Relaxed structures: amorphous Si72Na12Mg8P8 oxide

A learned potential made each cell by melting and quenching, and DFT then relaxed it at 0 K.

A cell of the glass, with its volume free (Mg3Na5O65P3Si26), relaxed in r2SCAN+rVV10:
102
Lattice="11.3823 0 0 0 11.3823 0 0 0 11.3823" pbc="T T T"
Si 3.477 9.267 0.081
O 9.984 1.719 0.171
O 5.047 8.85 0.168
Si 0.072 0.989 0.308
Si 6.322 9.845 0.303
O 1.178 2.114 0.592
Si 2.115 3.362 1.047
O 9.235 7.562 0.962
Si 10.8 7.403 1.349
O 8.551 3.609 1.356
O 0.05 11.241 1.468
Si 9.294 2.133 1.602
O 3.022 9.245 1.648
O 3.433 2.598 1.709
O 7.989 1.154 1.845
O 6.068 3.12 1.823
O 6.615 10.284 1.812
O 4.545 7.021 2.222
O 11.189 8.748 2.151
O 10.98 6.069 2.252
Si 7.365 3.967 2.4
O 1.468 4.142 2.379
O 2.042 6.789 2.429
O 6.762 5.486 2.458
Si 10.716 10.259 2.518
Si 4.667 3 2.628
Si 3.212 7.919 2.641
O 10.35 2.019 2.738
O 9.094 10.363 2.717
Si 7.684 11.175 2.655
Si 1.025 5.61 2.852
Si 5.315 5.897 3.097
O 4.43 4.5 3.28
Na 2.46 10.743 3.685
O 4.82 1.885 3.8
O 7.848 3.508 3.873
O 0.047 10.646 3.924
O 6.84 0.114 4.028
O 3.141 8.524 4.091
Mg 10.969 1.822 4.502
O 1.025 5.684 4.541
O 5.448 6.508 4.558
Si 5.83 1.104 4.825
O 10.944 3.733 4.788
O 1.684 1.365 4.964
O 0.245 8.262 5.178
Si 8.14 2.774 5.314
Mg 1.96 7.584 5.273
O 9.201 1.598 5.433
Na 2.758 3.641 5.364
Si 11.224 9.756 5.355
P 0.098 4.85 5.606
O 6.679 2.155 5.703
O 4.816 0.422 5.918
O 7.658 6.393 5.899
O 9.839 10.161 5.937
O 10.287 5.799 6.022
Si 6.032 6.445 6.035
O 1.214 10.523 6.128
P 1.359 0.681 6.295
O 8.457 3.92 6.416
Si 8.782 5.476 6.577
O 2.887 6.869 6.689
O 0.098 1.279 6.847
O 0.974 4.524 6.762
O 5.498 5.122 6.808
O 5.613 7.825 6.771
Mg 9.701 0.339 6.954
O 4.275 2.799 7.022
Si 4.157 1.194 7.199
O 2.559 0.843 7.28
Si 4.803 4.113 7.912
O 8.728 5.745 8.186
Si 2.948 6.401 8.166
O 3.35 4.814 8.327
Si 5.458 7.988 8.363
O 4.748 0.709 8.61
O 9.849 10.917 8.658
O 5.278 9.537 8.753
O 6.833 7.278 8.906
O 4.23 7.116 8.959
O 1.571 6.617 9.057
O 5.64 3.807 9.19
Na 1.319 4.146 9.229
O 0.476 9.076 9.347
P 8.056 6.457 9.388
Si 4.863 10.855 9.622
O 9.127 7.541 9.717
Si 10.854 10.355 9.709
Si 1.138 7.803 10.101
O 0.406 0.174 10.334
Na 7.319 3.327 10.52
O 7.727 5.539 10.482
O 3.502 10.607 10.518
Na 4.425 5.193 10.652
O 6.03 11.137 10.722
O 2.558 8.185 10.764
O 7.491 8.999 11.038
O 10.014 9.71 10.994
Si 8.985 8.493 11.052
O 2.447 4.333 11.243
O 0.221 7.233 11.315

A cell of the glass, with its volume free (Mg3Na3O64P3Si26), relaxed in r2SCAN+rVV10:
99
Lattice="11.1455 0 0 0 11.1455 0 0 0 11.1455" pbc="T T T"
Si 4.537 1.527 0.004
O 8.296 5.454 0.57
O 1.243 2.316 0.769
O 5.128 0.424 1.015
O 4.013 2.704 1.014
O 6.164 6.98 1.023
O 8.147 2.638 1.103
Mg 8.747 9.306 1.307
Si 5.672 10.072 1.286
O 5.898 4.459 1.379
Si 6.959 5.659 1.467
O 7.086 9.979 2.009
Si 4.761 3.6 2.1
O 4.449 9.366 2.117
Si 0.749 2.062 2.274
O 10.317 1.72 2.403
Si 8.838 2.426 2.488
O 10.245 6.15 2.474
O 3.624 4.536 2.766
O 9.594 8.691 2.949
O 1.555 0.862 3.014
O 1.13 3.425 3.037
O 7.536 5.793 2.972
O 5.439 2.621 3.199
O 7.854 1.417 3.387
O 9.122 3.784 3.403
Si 9.066 5.389 3.351
O 3.122 7.517 3.462
Si 3.845 8.955 3.507
Si 10.291 7.414 3.566
Si 2.36 4.202 3.708
Si 6.337 1.56 3.963
Na 8.58 10.376 3.96
O 5.584 0.101 4.134
O 2.73 9.964 4.083
O 1.671 5.508 4.301
O 0.561 7.8 4.257
Si 1.746 0.028 4.378
Si 1.975 7.057 4.506
O 9.431 6.377 4.669
O 5.037 8.929 4.656
O 2.986 3.36 4.942
O 0.289 10.649 4.904
P 5.588 10.213 5.347
O 6.476 2.01 5.498
O 2.399 0.895 5.607
O 7.084 9.925 5.625
O 9.09 2.012 5.878
O 0.626 2.755 5.929
Si 2.239 2.45 6.026
O 2.537 7.283 5.988
O 9.409 9.732 6.298
Si 10.92 10.323 6.413
O 4.837 10.629 6.539
Si 7.618 1.833 6.603
Si 10.499 2.1 6.676
Na 9.309 5.781 6.962
O 0.767 9.252 7.11
O 10.882 0.608 7.191
Si 7.997 9.939 7.161
O 4.817 7.287 7.305
O 7.614 0.414 7.386
Si 3.222 6.987 7.403
O 2.904 2.786 7.467
O 7.318 3.085 7.554
O 6.927 5.724 7.555
O 7.314 8.446 7.609
O 10.162 3.098 7.914
O 2.88 5.465 7.874
Si 6.296 7.209 7.964
Si 6.585 4.291 8.321
Na 3.723 0.088 8.387
Si 3.382 4.027 8.447
O 4.996 4.159 8.443
O 2.539 8.036 8.429
P 1.309 9.016 8.614
O 8.921 9.989 8.759
O 1.804 10.296 9.138
O 9.239 6.139 9.261
O 0.232 8.246 9.315
Si 10.383 2.578 9.438
O 0.744 2.064 9.489
O 9.373 1.297 9.634
O 6.108 7.128 9.557
Mg 9.522 8.048 9.646
O 7.407 4.185 9.733
O 2.705 3.687 9.887
O 5.543 2.003 10.043
P 8.882 10.956 10.022
Si 8.785 4.984 10.253
O 3.103 1.14 10.428
O 9.929 3.798 10.38
O 7.49 0.105 10.454
Si 1.989 2.318 10.487
Mg 7.342 2.095 10.628
Si 6.529 7.932 10.902
O 8.108 8.228 10.944
O 5.621 9.255 11.005
O 9.792 10.337 11.05

A cell of the glass, with its volume free (Mg3Na5O65P3Si26), relaxed in r2SCAN+rVV10:
102
Lattice="11.3936 0 0 0 11.3936 0 0 0 11.3936" pbc="T T T"
O 1.32 4.844 0.304
P 0.311 3.667 0.442
O 10.31 4.06 0.449
O 6.6 3.446 0.841
O 7.1 8.521 1.037
O 0.417 9.11 0.957
O 9.735 10.662 1.069
Mg 8.211 6.841 1.259
O 3.939 3.337 1.626
O 0.774 2.944 1.799
Si 10.461 9.421 1.864
Si 5.478 3.141 1.966
O 9.58 8.121 2.081
O 5.813 1.574 2.356
Na 2.179 10.074 2.463
Mg 2.678 2.329 2.588
O 3.38 0.582 2.895
O 7.966 5.931 2.898
O 5.805 4.274 3.14
O 3.525 8.525 3.184
Si 4.94 0.568 3.292
O 11.017 10.065 3.264
P 0.23 3.227 3.373
Na 7.366 8.846 3.365
O 5.478 10.42 3.372
O 10.503 2.134 3.503
O 8.16 3.325 3.547
O 11.114 4.596 3.507
Na 4.356 6.343 3.535
Si 7.29 4.71 3.655
Na 10.073 6.481 3.741
O 1.473 2.78 4.07
Si 4.598 9.188 4.131
Si 9.064 2.271 4.305
O 8.41 0.764 4.357
O 5.703 8.179 4.71
O 5.199 1.195 4.781
Si 11.265 10.113 4.877
O 1.415 10.505 5.013
O 7.127 5.092 5.218
O 10.829 8.647 5.491
O 8.394 9.558 5.49
O 3.9 9.879 5.507
Si 8.704 11.187 5.633
O 4.218 5.971 5.746
O 10.346 11.18 5.71
O 9.399 2.744 5.814
O 3.993 3.274 5.838
O 8.951 6.893 5.856
Si 4.413 1.744 6.056
Si 2.646 10.709 6.062
Si 9.367 8.409 6.204
O 3.066 0.859 6.305
Si 3.623 4.725 6.483
Si 7.757 5.863 6.481
Mg 5.205 7.474 6.46
O 1.996 4.898 6.579
O 7.875 0.347 6.879
O 10.915 4.467 7.142
Si 9.572 3.58 7.187
O 5.439 1.536 7.31
O 6.786 6.753 7.328
O 8.413 4.676 7.38
O 2.06 10.2 7.496
Si 1 4.451 7.736
O 9.448 8.656 7.808
Si 6.643 0.64 7.9
O 4.109 4.592 8.034
O 1.32 2.935 8.212
O 4.677 8.305 8.156
O 9.602 2.512 8.414
O 6.113 10.585 8.377
Si 5.003 9.58 8.995
O 7.278 1.443 9.139
O 1.11 5.389 9.085
Si 2.215 10.595 9.051
O 1.797 0.704 9.42
Na 6.007 6.698 9.396
Si 9.461 8.889 9.386
O 3.743 10.441 9.524
Si 1.846 2.279 9.572
Si 8.571 2.279 9.647
Si 4.152 4.244 9.587
O 9.665 10.447 9.775
O 3.305 2.888 9.928
O 1.232 9.66 9.907
O 5.683 4.277 9.98
O 8.007 8.479 10.065
O 8.174 3.711 10.181
O 10.589 8.043 10.183
O 3.452 5.512 10.357
Si 1.872 5.775 10.459
O 5.663 9.08 10.476
O 0.779 2.61 10.792
Si 0.616 8.528 10.84
O 9.203 1.366 10.854
O 1.619 7.286 10.906
Si 6.964 4.395 10.994
P 7.046 9.184 11.109
Si 9.07 11.195 11.101
O 7.481 10.674 11.164
O 7.268 5.925 11.263

A cell of the glass, with its volume free (Mg2Na5O64P3Si26), relaxed in r2SCAN+rVV10:
100
Lattice="11.1447 0 0 0 11.1447 0 0 0 11.1447" pbc="T T T"
O 5.473 7.439 0.074
Si 0.234 7.862 0.081
O 1.485 8.871 0.278
Si 2.29 10.243 0.36
Si 6.92 10.551 0.44
Na 10.995 3.973 0.621
O 9.833 2.111 0.691
O 7.861 0.707 0.871
Mg 9.246 6.334 1.415
O 10.713 7.527 1.466
Si 6.226 7.867 1.519
O 6.356 9.521 1.549
O 7.537 7.038 1.673
O 3.164 3.596 1.776
O 3.055 10.432 1.79
O 5.119 7.462 2.603
O 9.666 4.948 2.667
O 0.773 3.583 2.898
Si 3.335 0.281 3.042
O 4.774 1.071 2.964
O 2.159 1.379 3.014
O 6.471 2.948 2.997
Si 2.318 3.018 2.96
Na 7.302 4.954 3.044
Na 8.979 1.497 3.08
Si 10.983 4.772 3.513
O 0.795 6.121 3.566
P 5.956 1.791 3.777
Na 10.388 8.366 3.86
O 6.986 0.761 4.108
O 3.471 6.236 4.093
Si 4.871 7.039 4.13
O 2.97 3.364 4.423
O 3.351 10.569 4.414
Si 1.958 6.366 4.643
O 8.32 7.729 4.582
O 6.136 6.19 4.738
Na 7.656 9.904 4.772
O 9.861 10.423 4.763
O 10.272 1.89 5.012
O 10.617 4.447 5.048
O 4.701 8.4 4.962
O 5.269 2.319 5.137
O 1.72 7.829 5.341
Si 7.475 6.841 5.549
Si 4.093 9.752 5.574
Si 10.453 0.377 5.696
Si 3.82 2.845 5.68
O 1.772 5.297 5.841
Si 10.627 3.155 5.985
O 0.877 0.228 6.174
O 5.397 10.514 6.18
O 8.304 5.677 6.339
O 3.14 1.574 6.429
O 0.882 2.805 6.727
O 3.876 4.054 6.812
O 6.753 7.688 6.755
O 3.111 9.388 6.842
Si 2.327 7.969 6.872
Si 1.638 1.389 7.015
O 9.744 0.77 7.148
O 9.562 3.517 7.144
Si 2.797 5.235 7.092
O 3.433 6.757 7.091
Si 9.083 4.999 7.578
Si 5.83 10.733 7.716
O 7.204 0.429 7.774
O 1.16 7.695 7.967
O 10.374 5.849 8.141
Si 8.736 0.263 8.247
Si 6.56 7.824 8.318
O 1.845 5.159 8.414
O 9.039 9.834 8.386
O 4.701 0.445 8.464
O 5.969 9.319 8.534
O 1.637 1.1 8.606
O 7.978 4.699 8.728
Si 0.689 6.293 8.721
O 5.566 6.653 8.918
O 7.944 7.614 9.156
O 8.945 1 9.716
Si 8.842 8.873 9.658
Si 4.373 0.349 10.028
Si 1.832 1.609 10.14
O 10.274 8.539 10.228
Si 7.921 4.512 10.321
O 0.706 6.551 10.328
O 3.526 1.7 10.401
P 5.338 6.151 10.372
O 3.46 10.205 10.369
O 1.417 3.087 10.486
O 4.037 5.451 10.482
O 7.686 2.882 10.688
O 7.922 9.664 10.715
O 5.761 0.202 10.822
O 6.462 5.163 10.768
O 1.358 0.389 11.127
P 8.644 1.713 11.074
Mg 3.137 3.828 11.078
O 9.145 5.118 11.072

A cell of the glass, with its volume free (Mg3Na4O62P2Si26), relaxed in r2SCAN+rVV10:
97
Lattice="11.1599 0 0 0 11.1599 0 0 0 11.1599" pbc="T T T"
O 1.737 3.135 0.029
Si 4.854 7.109 0.005
Si 5.782 10.018 0.312
O 10.928 1.505 0.424
O 7.788 4.243 0.391
O 6.26 6.313 0.445
O 0.507 7.697 0.361
O 4.501 11.016 0.391
O 10.612 4.191 0.735
Na 8.524 1.778 1.043
Si 0.391 2.957 0.965
O 3.662 7.054 1.006
Si 2.975 11.088 0.983
Mg 11.089 5.992 1.061
P 6.879 5.091 1.163
O 2.255 9.806 1.529
O 5.666 4.222 1.654
Mg 2.113 7.885 1.724
O 6.349 9.882 1.805
O 8.916 10.786 1.804
O 2.996 1.141 2.068
Na 11.065 10.143 2.173
O 0.96 2.761 2.454
O 7.539 5.69 2.466
O 8.2 8.234 2.5
Si 7.842 9.851 2.473
O 0.787 6.154 2.74
O 3.527 3.529 2.915
Si 2.437 2.341 2.964
Si 4.878 4.353 3.087
O 4.565 5.895 3.334
Si 7.705 7.02 3.435
O 1.765 8.146 3.783
O 7.632 10.328 4.041
O 7.814 1.844 4.093
O 5.919 3.785 4.214
Si 1.174 6.664 4.198
O 6.407 7.366 4.298
O 3.589 10.585 4.437
O 2.195 2.041 4.512
O 8.824 6.663 4.539
O 10.054 0.374 4.581
Si 4.878 6.934 4.565
O 10.125 8.984 4.593
O 1.201 10.395 4.57
Si 8.431 0.417 4.654
O 3.969 8.201 4.664
Si 2.586 9.27 4.816
O 5.35 1.387 4.881
Si 6.538 2.479 4.921
O 2.245 5.725 4.994
Si 10.92 10.284 5.208
O 0.055 6.776 5.388
Si 9.825 7.595 5.386
Si 4.392 0.257 5.517
O 4.705 5.908 5.859
Si 2.423 2.29 6.059
Si 3.239 5.322 6.173
O 8.163 0.421 6.267
O 7.112 2.76 6.449
O 3.138 3.717 6.362
O 2.256 9.051 6.382
O 5.315 10.426 6.398
O 3.391 1.084 6.572
O 0.996 2.112 6.808
O 9.292 8.034 6.866
O 10.8 10.162 6.862
Si 8.1 1.713 7.237
O 9.588 2.309 7.567
O 2.863 6.024 7.646
O 4.695 8.341 7.704
P 5.154 9.751 7.808
Mg 2.813 8.074 7.867
Si 9.946 9.152 7.87
Na 2.016 10.739 7.898
Si 11.126 2.228 8.042
O 6.654 9.686 8.228
O 7.466 1.139 8.624
O 4.361 10.676 8.682
O 9.017 10.145 8.777
O 0.405 3.553 8.879
O 0.297 0.959 9.016
O 10.756 8.298 8.972
Si 7.546 10.72 9.08
O 3.182 3.854 9.168
Si 3.213 5.523 9.177
O 2.054 8.746 9.495
Na 4.198 1.479 9.704
Si 1.638 3.953 9.832
O 4.448 6.31 9.762
O 1.765 5.584 9.994
Si 0.633 8.651 10.211
Si 0.554 0.484 10.562
O 6.958 10.75 10.584
O 2.166 0.538 10.803
O 5.414 8.594 10.809
O 0.066 10.136 10.758

A cell of the glass, with its volume free (Mg3Na5O65P3Si26), relaxed in r2SCAN+rVV10:
102
Lattice="11.5508 0 0 0 11.5508 0 0 0 11.5508" pbc="T T T"
Si 3.943 4.926 0.141
O 6.597 6.803 0.168
O 8.312 11.013 0.187
O 3.926 6.503 0.449
O 10.13 3.836 0.47
Si 6.016 8.271 0.653
O 5.736 1.947 0.898
O 2.255 2.199 0.913
Na 7.86 1.563 0.982
Si 0.597 8.374 0.993
O 0.306 9.97 1.054
Na 9.122 7.393 1.237
O 2.185 8.226 1.186
O 7.361 8.938 1.297
O 4.395 4.169 1.494
P 8.05 10.397 1.515
Si 3.499 7.43 1.673
O 4.859 8.327 1.804
O 10.78 0.636 2.102
Si 5.17 2.815 2.06
Si 9.995 4.001 2.092
O 9.459 9.814 2.096
Si 10.906 10.568 2.198
O 11.442 7.676 2.298
Si 2.46 2.508 2.448
O 8.524 3.466 2.499
O 10.26 5.53 2.517
O 7.377 11.195 2.557
O 3.958 2.083 2.932
O 11.049 3.106 2.901
O 2.191 4.045 2.97
O 3.198 6.572 3.003
O 1.5 1.535 3.342
Si 11.447 1.599 3.253
O 6.12 3.266 3.32
Si 11.101 6.587 3.497
O 0.088 10.287 3.644
Si 2.436 5.39 3.82
Si 7.597 3.625 3.856
O 0.931 5.963 4.143
O 7.76 4.988 4.604
O 10.962 1.062 4.704
O 10.186 7.041 4.699
O 8.131 2.36 4.85
Si 11.163 11.022 5
Na 4.39 1.835 5.095
O 3.286 5.094 5.171
O 9.706 10.428 5.336
Mg 8.853 6.057 5.704
P 7.575 1.95 6.244
O 6.122 1.952 6.32
O 0.567 10.825 6.3
O 8.127 0.538 6.58
Si 3.775 4.973 6.739
Si 8.972 10.737 6.723
Na 0.448 5.952 6.847
O 5.289 5.638 6.938
O 3.996 3.358 7.02
O 9.874 4.969 6.961
O 8.165 9.418 7.089
O 8.224 2.881 7.306
O 7.667 7.029 7.259
O 1.711 2.446 7.448
O 3.812 0.747 7.461
O 10.778 2.508 7.524
O 3.163 9.635 7.554
O 2.683 5.581 7.699
Si 9.583 3.665 7.784
Si 6.208 6.505 7.921
Si 0.108 10.827 7.866
O 10.053 10.897 7.92
Si 3.32 2.244 7.983
Si 8.398 8.249 8.184
Si 3.959 10.887 8.251
P 0.485 2.175 8.35
O 5.374 7.798 8.463
O 0.56 0.653 8.616
O 5.495 10.457 8.63
O 0.753 9.624 8.694
O 9.849 7.883 8.78
Si 2.343 9.323 9
O 0.287 6.193 9.137
O 6.893 5.775 9.196
O 9.442 3.804 9.392
O 7.512 8.749 9.44
Si 5.916 9.057 9.36
Mg 2.184 6.12 9.483
O 3.368 2.262 9.554
O 0.479 2.906 9.636
O 2.58 7.98 9.738
O 3.066 10.729 9.654
Si 10.766 7.041 9.9
O 5.17 4.724 10.657
O 9.653 6.125 10.722
Mg 2.001 2.926 10.771
Si 9.298 4.54 10.806
Si 6.577 5.473 10.75
O 2.551 4.738 10.923
O 5.444 9.073 10.909
O 11.393 7.876 11.187
Na 4.124 0.818 11.325
O 7.748 4.497 11.297
